Computed properties of In2AlGa2P3S3 (Pmm2)

In2AlGa2P3S3 was derived from In2Ga3P3S3 (Pmm2; itself a constructed crystal) by replacing 33.3% of the Ga by Al in an ordered pattern.

How was it computed?
The geometry is from r2SCAN (VASP, 450 eV cutoff) under symmetry constraints. Single-point runs followed with the hybrid HSE06 (VASP). Values from PBEsol (VASP) follow a separate relaxation.

Computing times, on virtual CPUs of a shared AMD EPYC server
Method | k-points | One run
r2SCAN (VASP) | 6×2×5 | not given
PBEsol (VASP) | 6×2×5 | not given
rSCAN (GPAW) | 6×2×5 | 3.7 min on 6 CPUs
TASK (VASP) | 6×2×5 | not given
DD-RSH-CAM (VASP) | 4×1×3 | not given
HSE06 (VASP) | 4×1×3 | not given
One run is the wall time to compute the 11-atom cell from scratch, at fixed geometry with those k-points, plus any analysis of its bands, orbitals and charges, which differs between methods. One run of DD-RSH-CAM (VASP) leaves out the run for its permittivity.

The formation energy's elemental references include orthorhombic P and the S8 molecule.

What does the calculation predict?
Property | r2SCAN | HSE06 | PBEsol
Band gap (eV) | 1.66 | 2.29 | 1.18
Formation energy (eV/atom) | −0.644 | n/a | −0.485
Volume per atom (Å³) | 23.23 | n/a | 22.87
Bulk modulus (GPa) | 53 | n/a | 47
Harmonic-mean electron mass (m_e) | 0.207 | n/a | 0.166
Harmonic-mean hole mass (m_e) | 1.00 | n/a | 0.84

In r2SCAN the gap is direct; the valence edge is mainly S p. Local-orbital vdW-DF in the program SIESTA disagrees on the volume per atom, giving 25.12 Å³.

What is known of its stability?
At 0 K, PBEsol finds no imaginary vibration at the zone centre. Its r2SCAN energy of mixing from In2Ga3P3S3 and In2Al3P3S3 in the Pmm2 structure is +11 meV/atom.

Where are the atoms?
The crystal is orthorhombic (Pmm2). Its primitive cell in POSCAR format:
In2AlGa2P3S3
1.0
3.9021 0 0
0 11.9294 0
0 0 5.4892
P S Al Ga In
3 3 1 2 2
Direct
0.5 0 0.7689
0 0.1603 0.2659
0 0.8397 0.2659
0 0.5 0.2544
0.5 0.3291 0.7108
0.5 0.6709 0.7108
0 0 0.015
0.5 0.1592 0.5107
0.5 0.8408 0.5107
0 0.3368 0.001
0 0.6632 0.001